Relaxed surfaces of Ag4AlF7 (C2/m)

Miller indices refer to the conventional cell with roughly a = 17.3 Å, b = 3.8 Å, c = 5.6 Å, beta = 102.7°. A slab's termination, or an adsorbate's site, needn't be the most stable one. Unless it was free, the lattice is the bulk crystal's, which may come from another functional.

A (20-1) slab (12 Ag, 3 Al and 21 F atoms), relaxed in r2SCAN+rVV10:
36
Lattice="3.7643 0 0 1.8822 8.8489 0 0 0 27.4151" pbc="T T F"
F 3.764 6.334 7.381
F 3.764 3.567 7.57
Ag 1.882 5.126 7.626
F 3.764 1.027 7.928
Ag 3.764 8.448 7.871
Al 3.764 2.48 8.933
F 1.882 2.477 9.013
F 1.882 7.521 9.721
F 3.764 3.927 10.066
F 3.764 1.493 10.453
Ag 1.882 5.415 10.473
Ag 3.764 8.516 10.625
Ag 1.882 2.844 11.637
F 3.764 6.141 12.079
F 1.882 0.75 12.695
Ag 1.882 8.259 12.89
F 3.764 3.738 13.006
F 1.882 5.391 13.708
Al 3.764 5.391 13.708
F 3.764 7.044 14.409
Ag 1.882 2.522 14.525
F 3.764 1.183 14.72
F 3.764 4.641 15.336
Ag 1.882 7.938 15.778
Ag 3.764 2.265 16.79
Ag 1.882 5.366 16.942
F 1.882 0.44 16.962
F 3.764 6.854 17.349
F 1.882 3.261 17.694
F 1.882 8.304 18.402
Al 3.764 8.301 18.482
F 1.882 0.905 19.487
Ag 3.764 2.334 19.544
Ag 1.882 5.655 19.789
F 3.764 7.214 19.845
F 3.764 4.447 20.034

A (100) slab (8 Ag, 2 Al and 14 F atoms), relaxed in r2SCAN+rVV10 with the first 9 atoms held:
24
Lattice="3.7643 0 0 0 5.4368 0 0 0 28.3979" pbc="T T F"
Al 0 2.1 11.959
F 1.882 2.1 11.959
F 0 0.552 12.838
Ag 1.882 4.649 13.415
F 0 2.973 13.513
Ag 1.882 1.669 14.885
F 1.882 4.124 15.628
F 0 1.125 15.975
Ag 0 3.58 16.719
F 0 1.559 7.307
Ag 0 4.835 7.885
Ag 1.882 1.514 8.562
F 1.882 3.791 8.561
F 0 1.191 10.413
Ag 1.882 4.979 10.584
F 0 3.635 11.078
Ag 0 0.612 18.162
F 1.882 2.234 18.243
F 1.882 4.68 18.723
F 0 3.199 19.729
Al 1.882 3.203 19.758
F 1.882 1.724 20.747
Ag 0 0.298 20.949
F 1.882 4.263 21.187

A (100) slab (8 Ag, 2 Al and 14 F atoms), relaxed in r2SCAN+rVV10 with the first 14 atoms held:
24
Lattice="3.7643 0 0 0 5.4368 0 0 0 31.6035" pbc="T T F"
Al 0 2.1 11.959
F 1.882 2.1 11.959
F 0 0.552 12.838
Ag 1.882 4.649 13.415
F 0 2.973 13.513
Ag 1.882 1.669 14.885
F 1.882 4.124 15.628
F 0 1.125 15.975
Ag 0 3.58 16.719
F 1.882 2.276 18.09
Ag 0 0.6 18.188
F 1.882 4.697 18.766
F 0 3.149 19.644
Al 1.882 3.149 19.644
F 1.882 4.458 8.138
Ag 0 0.019 8.277
F 0 1.186 10.426
Ag 1.882 4.959 10.579
F 0 3.642 11.07
F 1.882 1.607 20.533
Ag 0 0.29 21.025
F 1.882 4.063 21.177
Ag 1.882 5.23 23.327
F 0 0.791 23.466

A (100) slab (12 Ag, 3 Al and 21 F atoms), relaxed in r2SCAN+rVV10 with the first 15 atoms held:
36
Lattice="3.7643 0 0 0 5.4368 0 0 0 36.0828" pbc="T T F"
Ag 1.882 4.649 13.415
F 0 2.973 13.513
Ag 1.882 1.669 14.885
F 1.882 4.124 15.628
F 0 1.125 15.975
Ag 0 3.58 16.719
F 1.882 2.276 18.09
Ag 0 0.6 18.188
F 1.882 4.697 18.766
F 0 3.149 19.644
Al 1.882 3.149 19.644
F 1.882 1.602 20.522
Ag 0 0.262 21.1
F 1.882 4.022 21.198
Ag 0 2.719 22.57
F 0 1.514 7.268
Ag 0 4.805 7.909
Ag 1.882 1.491 8.516
F 1.882 3.765 8.595
F 0 1.223 10.385
Ag 1.882 5.012 10.589
F 0 3.665 11.079
Al 0 2.121 11.936
F 1.882 2.108 11.941
F 0 0.561 12.809
F 0 5.118 23.331
F 1.882 2.178 23.632
Ag 1.882 4.621 24.48
Ag 1.882 1.69 25.828
F 0 3.305 25.967
F 0 0.32 26.421
F 1.882 4.285 27.438
Al 0 4.291 27.473
F 0 2.821 28.473
Ag 1.882 1.397 28.631
F 0 5.364 28.888
